Relaxed structures from a DFT study of SiCH3 adsorbed on Si-terminated C49-TiSi2(021) (axes a < c < b)

They can include metastable forms and reference structures, such as a clean host or a free molecule. Learned potentials proposed many of the starting structures, and made any amorphous part.

A slab (CH3Si61Ti30), relaxed in rev-vdW-DF2 with the first 50 atoms held:
95
Lattice="11.7086 0 0 -1.6479 11.592 0 0 0 25" pbc="T T F"
Si 1.822 2.099 6
Si 10.859 4.418 6
Si 8.188 6.736 6
Si 5.517 9.055 6
Si 2.845 11.373 6
Si 8.806 2.053 6.371
Si 6.135 4.371 6.371
Si 3.464 6.689 6.371
Si 0.793 9.008 6.371
Si 9.83 11.326 6.371
Ti 7.108 0.096 7.026
Ti 4.437 2.414 7.026
Ti 1.766 4.732 7.026
Ti -0.906 7.051 7.026
Ti 8.132 9.369 7.026
Ti 11.299 2.226 7.299
Ti 8.627 4.544 7.299
Ti 5.956 6.863 7.299
Ti 3.285 9.181 7.299
Ti 0.614 11.499 7.299
Si 9.6 0.269 7.954
Si 6.929 2.587 7.954
Si 4.258 4.906 7.954
Si 1.586 7.224 7.954
Si -1.085 9.543 7.954
Si 4.876 0.222 8.325
Si 2.205 2.541 8.325
Si -0.466 4.859 8.325
Si 8.571 7.177 8.325
Si 5.9 9.496 8.325
Si 0.732 0.844 9.162
Si 9.77 3.162 9.162
Si 7.098 5.481 9.162
Si 4.427 7.799 9.162
Si 1.756 10.117 9.162
Si 7.717 0.797 9.533
Si 5.045 3.115 9.533
Si 2.374 5.434 9.533
Si -0.297 7.752 9.533
Si 8.74 10.07 9.533
Ti 3.347 1.158 10.188
Ti 0.676 3.477 10.188
Ti 9.713 5.795 10.188
Ti 7.042 8.114 10.188
Ti 4.371 10.432 10.188
Ti 10.209 0.97 10.46
Ti 7.538 3.289 10.46
Ti 4.866 5.607 10.46
Ti 2.195 7.926 10.46
Ti -0.476 10.244 10.46
Si 5.84 1.334 11.136
Si 3.197 3.644 11.097
Si 0.487 5.996 11.097
Si 9.536 8.288 11.136
Si 6.863 10.605 11.133
Si 1.128 1.293 11.501
Si 10.158 3.618 11.501
Si 7.516 5.955 11.523
Si 4.841 8.276 11.529
Si 2.167 10.597 11.523
Si 8.704 1.936 12.332
Si 6.054 4.264 12.329
Si 3.369 6.58 12.344
Si 0.698 8.912 12.329
Si 9.729 11.209 12.332
Si 1.266 4.157 12.619
Si 3.938 1.827 12.842
Si 10.292 6.474 12.842
Si 7.612 8.77 12.806
Si 4.94 11.089 12.806
Ti 11.264 2.186 13.342
Ti 8.583 4.489 13.382
Ti 5.903 6.795 13.364
Ti 3.225 9.119 13.364
Ti 0.565 11.448 13.382
Ti 3.787 4.359 13.532
Ti 1.111 6.681 13.532
Ti 6.453 2.041 13.61
Ti 10.15 8.994 13.61
Ti 7.478 11.314 13.604
Si 2.024 2.524 14.288
Si -0.457 4.677 14.289
Si 4.794 0.121 14.371
Si 8.482 7.082 14.371
Si 5.819 9.402 14.364
Si 6.209 4.443 14.65
Si 0.853 9.091 14.65
Si 8.882 2.128 14.652
Si 3.543 6.78 14.714
Si 9.894 11.412 14.652
Si 1.869 4.85 15.349
C 1.895 4.875 17.239
H 1.236 4.085 17.628
H 2.915 4.699 17.609
H 1.54 5.847 17.611

A slab (CH3Si61Ti30), relaxed in rev-vdW-DF2 with the first 50 atoms held:
95
Lattice="11.7086 0 0 -1.6479 11.592 0 0 0 25" pbc="T T F"
Si 1.822 2.099 6
Si 10.859 4.418 6
Si 8.188 6.736 6
Si 5.517 9.055 6
Si 2.845 11.373 6
Si 8.806 2.053 6.371
Si 6.135 4.371 6.371
Si 3.464 6.689 6.371
Si 0.793 9.008 6.371
Si 9.83 11.326 6.371
Ti 7.108 0.096 7.026
Ti 4.437 2.414 7.026
Ti 1.766 4.732 7.026
Ti -0.906 7.051 7.026
Ti 8.132 9.369 7.026
Ti 11.299 2.226 7.299
Ti 8.627 4.544 7.299
Ti 5.956 6.863 7.299
Ti 3.285 9.181 7.299
Ti 0.614 11.499 7.299
Si 9.6 0.269 7.954
Si 6.929 2.587 7.954
Si 4.258 4.906 7.954
Si 1.586 7.224 7.954
Si -1.085 9.543 7.954
Si 4.876 0.222 8.325
Si 2.205 2.541 8.325
Si -0.466 4.859 8.325
Si 8.571 7.177 8.325
Si 5.9 9.496 8.325
Si 0.732 0.844 9.162
Si 9.77 3.162 9.162
Si 7.098 5.481 9.162
Si 4.427 7.799 9.162
Si 1.756 10.117 9.162
Si 7.717 0.797 9.533
Si 5.045 3.115 9.533
Si 2.374 5.434 9.533
Si -0.297 7.752 9.533
Si 8.74 10.07 9.533
Ti 3.347 1.158 10.188
Ti 0.676 3.477 10.188
Ti 9.713 5.795 10.188
Ti 7.042 8.114 10.188
Ti 4.371 10.432 10.188
Ti 10.209 0.97 10.46
Ti 7.538 3.289 10.46
Ti 4.866 5.607 10.46
Ti 2.195 7.926 10.46
Ti -0.476 10.244 10.46
Si 5.842 1.337 11.14
Si 3.173 3.658 11.128
Si 0.498 5.969 11.125
Si 9.536 8.287 11.127
Si 6.886 10.606 11.116
Si 1.144 1.323 11.506
Si 10.196 3.648 11.517
Si 7.519 5.968 11.516
Si 4.84 8.284 11.518
Si 2.161 10.589 11.522
Si 8.733 1.952 12.32
Si 6.046 4.28 12.317
Si 3.375 6.597 12.328
Si 9.743 11.22 12.324
Si 0.711 8.927 12.388
Si 3.918 1.851 12.79
Si 1.258 4.139 12.79
Si 10.295 6.457 12.789
Si 7.617 8.775 12.797
Si 5.011 11.071 12.757
Ti 11.266 2.166 13.341
Ti 8.588 4.496 13.335
Ti 5.905 6.816 13.341
Ti 3.253 9.146 13.383
Ti 0.548 11.481 13.369
Ti 6.502 2.091 13.583
Ti 3.787 4.379 13.617
Ti 1.113 6.652 13.568
Ti 10.132 8.986 13.57
Ti 7.503 11.318 13.608
Si 4.96 0.201 14.287
Si -0.544 4.752 14.342
Si 8.486 7.075 14.342
Si 2.109 2.469 14.355
Si 5.851 9.392 14.364
Si 8.907 2.147 14.635
Si 6.22 4.482 14.63
Si 3.517 6.791 14.65
Si 9.928 11.384 14.645
Si 0.81 8.952 14.748
Si 1.754 10.854 15.624
C 1.855 11.038 17.497
H 3.712 0.495 17.75
H 2.653 10.404 17.907
H 0.896 10.742 17.947

A slab (CH3Si61Ti30), relaxed in rev-vdW-DF2 with the first 50 atoms held:
95
Lattice="11.7086 0 0 -1.6479 11.592 0 0 0 25" pbc="T T F"
Si 1.822 2.099 6
Si 10.859 4.418 6
Si 8.188 6.736 6
Si 5.517 9.055 6
Si 2.845 11.373 6
Si 8.806 2.053 6.371
Si 6.135 4.371 6.371
Si 3.464 6.689 6.371
Si 0.793 9.008 6.371
Si 9.83 11.326 6.371
Ti 7.108 0.096 7.026
Ti 4.437 2.414 7.026
Ti 1.766 4.732 7.026
Ti -0.906 7.051 7.026
Ti 8.132 9.369 7.026
Ti 11.299 2.226 7.299
Ti 8.627 4.544 7.299
Ti 5.956 6.863 7.299
Ti 3.285 9.181 7.299
Ti 0.614 11.499 7.299
Si 9.6 0.269 7.954
Si 6.929 2.587 7.954
Si 4.258 4.906 7.954
Si 1.586 7.224 7.954
Si -1.085 9.543 7.954
Si 4.876 0.222 8.325
Si 2.205 2.541 8.325
Si -0.466 4.859 8.325
Si 8.571 7.177 8.325
Si 5.9 9.496 8.325
Si 0.732 0.844 9.162
Si 9.77 3.162 9.162
Si 7.098 5.481 9.162
Si 4.427 7.799 9.162
Si 1.756 10.117 9.162
Si 7.717 0.797 9.533
Si 5.045 3.115 9.533
Si 2.374 5.434 9.533
Si -0.297 7.752 9.533
Si 8.74 10.07 9.533
Ti 3.347 1.158 10.188
Ti 0.676 3.477 10.188
Ti 9.713 5.795 10.188
Ti 7.042 8.114 10.188
Ti 4.371 10.432 10.188
Ti 10.209 0.97 10.46
Ti 7.538 3.289 10.46
Ti 4.866 5.607 10.46
Ti 2.195 7.926 10.46
Ti -0.476 10.244 10.46
Si 5.842 1.336 11.14
Si 3.173 3.658 11.128
Si 0.498 5.969 11.124
Si 9.535 8.287 11.127
Si 6.885 10.606 11.116
Si 1.145 1.323 11.507
Si 10.196 3.648 11.517
Si 7.519 5.968 11.516
Si 4.84 8.284 11.518
Si 2.161 10.589 11.523
Si 8.734 1.952 12.32
Si 6.046 4.281 12.317
Si 3.375 6.597 12.329
Si 9.744 11.22 12.324
Si 0.712 8.926 12.388
Si 3.918 1.852 12.79
Si 1.258 4.139 12.79
Si 10.295 6.457 12.789
Si 7.616 8.775 12.798
Si 5.012 11.071 12.757
Ti 11.266 2.166 13.341
Ti 8.588 4.497 13.335
Ti 5.905 6.816 13.341
Ti 3.252 9.147 13.385
Ti 0.549 11.48 13.37
Ti 6.502 2.092 13.582
Ti 3.787 4.379 13.616
Ti 1.114 6.652 13.568
Ti 10.132 8.986 13.57
Ti 7.503 11.318 13.608
Si 4.96 0.201 14.285
Si -0.544 4.752 14.342
Si 8.486 7.075 14.342
Si 2.11 2.47 14.358
Si 5.851 9.392 14.365
Si 8.907 2.147 14.635
Si 6.22 4.482 14.63
Si 9.928 11.384 14.645
Si 3.517 6.792 14.65
Si 0.809 8.952 14.746
Si 1.762 10.85 15.625
C 1.876 11.019 17.499
H 3.744 0.472 17.757
H 2.672 10.376 17.897
H 0.919 10.727 17.953
